Relaxed structures from a DFT study of gaseous GaMe2(CH2Ph); name: (benzyl)dimethylgallium

They can include metastable forms and fragments. An ion may have rearranged or come apart. Learned potentials proposed many of the starting structures.

The neutral form of GaMe2(CH2Ph) (9 C, 1 Ga and 13 H atoms, singlet), relaxed in ωB97X-D3(BJ):
23
pbc="F F F"
Ga 0.523 1.551 -0.821
C 1.707 2.428 0.482
H 2.265 3.242 -0.012
H 2.441 1.733 0.917
H 1.129 2.887 1.3
C -1.153 2.357 -1.466
H -1.973 1.622 -1.42
H -1.047 2.652 -2.524
H -1.451 3.248 -0.893
C 0.898 -1.379 0.872
C 0.23 -2.038 1.904
C -1.107 -2.412 1.754
C -1.767 -2.116 0.559
C -1.098 -1.456 -0.472
C 0.252 -1.083 -0.342
C 0.949 -0.298 -1.421
H 1.947 -1.093 1.001
H 0.76 -2.262 2.835
H -1.631 -2.93 2.562
H -2.815 -2.402 0.427
H -1.625 -1.231 -1.404
H 2.031 -0.495 -1.425
H 0.533 -0.522 -2.413

The cation of GaMe2(CH2Ph) (9 C, 1 Ga and 13 H atoms, charge +1, doublet), relaxed in ωB97X-D3(BJ):
23
pbc="F F F"
Ga 0.56 1.623 -0.502
C 1.949 1.952 0.801
H 2.107 3.034 0.923
H 2.899 1.482 0.509
H 1.638 1.538 1.773
C -1.036 2.32 -1.339
H -1.92 1.967 -0.784
H -1.124 1.988 -2.383
H -1.029 3.42 -1.312
C 0.803 -1.406 0.762
C 0.019 -1.984 1.742
C -1.363 -2.154 1.53
C -1.959 -1.741 0.324
C -1.188 -1.16 -0.666
C 0.223 -0.983 -0.481
C 1.018 -0.358 -1.481
H 1.878 -1.278 0.916
H 0.47 -2.317 2.679
H -1.977 -2.614 2.308
H -3.031 -1.885 0.169
H -1.643 -0.845 -1.609
H 2.109 -0.393 -1.397
H 0.597 -0.207 -2.481

The anion of GaMe2(CH2Ph) (9 C, 1 Ga and 13 H atoms, charge -1, doublet), relaxed in ωB97X-D3(BJ):
23
pbc="F F F"
Ga 0.846 1.71 -1.263
C 1.645 2.204 0.537
H 1.592 3.293 0.709
H 2.703 1.9 0.619
H 1.083 1.704 1.348
C -1.127 2.177 -1.355
H -1.671 1.675 -0.532
H -1.586 1.861 -2.308
H -1.283 3.265 -1.25
C 0.918 -1.282 0.804
C 0.201 -1.839 1.862
C -1.158 -2.143 1.724
C -1.782 -1.867 0.502
C -1.064 -1.309 -0.555
C 0.311 -1.001 -0.441
C 1.053 -0.342 -1.537
H 1.977 -1.039 0.935
H 0.711 -2.037 2.812
H -1.721 -2.579 2.554
H -2.847 -2.089 0.37
H -1.573 -1.086 -1.498
H 2.127 -0.58 -1.511
H 0.643 -0.596 -2.526

The neutral form of GaMe(CH2Ph) (8 C, 1 Ga and 10 H atoms, doublet), relaxed in ωB97X-D3(BJ):
19
pbc="F F F"
Ga -1.283 -0.725 -2.197
C -2.517 0.559 -1.306
H -2.208 1.59 -1.549
H -3.569 0.421 -1.591
H -2.419 0.431 -0.215
C 0.688 1.006 0.204
C 0.709 1.128 1.593
C 0.838 -0.005 2.4
C 0.948 -1.26 1.801
C 0.927 -1.382 0.41
C 0.802 -0.251 -0.416
C 0.691 -0.398 -1.903
H 0.583 1.9 -0.418
H 0.625 2.119 2.05
H 0.854 0.092 3.489
H 1.052 -2.156 2.42
H 1.016 -2.372 -0.05
H 0.965 0.528 -2.432
H 1.298 -1.226 -2.292

The cation of GaMe(CH2Ph) (8 C, 1 Ga and 10 H atoms, charge +1, singlet), relaxed in ωB97X-D3(BJ):
19
pbc="F F F"
Ga -1.17 0.055 -1.852
C -3.02 0.439 -1.565
H -3.129 1.487 -1.242
H -3.587 0.282 -2.495
H -3.412 -0.224 -0.778
C 1.036 1.055 0.292
C 1.146 1.16 1.68
C 1.122 0.01 2.472
C 0.984 -1.246 1.875
C 0.87 -1.356 0.488
C 0.913 -0.206 -0.317
C 0.718 -0.307 -1.826
H 1.082 1.96 -0.325
H 1.26 2.143 2.143
H 1.214 0.091 3.558
H 0.97 -2.148 2.492
H 0.777 -2.344 0.026
H 1.278 0.452 -2.392
H 0.947 -1.302 -2.234

The anion of GaMe(CH2Ph) (8 C, 1 Ga and 10 H atoms, charge -1, singlet), relaxed in ωB97X-D3(BJ):
19
pbc="F F F"
Ga -1.477 0.834 -2.191
C 0.471 0.465 -2.824
H 0.925 -0.347 -2.226
H 1.112 1.362 -2.7
H 0.503 0.162 -3.886
C -1.309 -0.352 1.14
C -0.842 -1.48 1.816
C 0.527 -1.757 1.891
C 1.418 -0.876 1.263
C 0.954 0.251 0.589
C -0.427 0.56 0.508
C -0.936 1.691 -0.271
H -2.385 -0.158 1.087
H -1.562 -2.157 2.29
H 0.893 -2.642 2.421
H 2.495 -1.072 1.3
H 1.668 0.92 0.098
H -1.852 2.127 0.15
H -0.176 2.468 -0.456
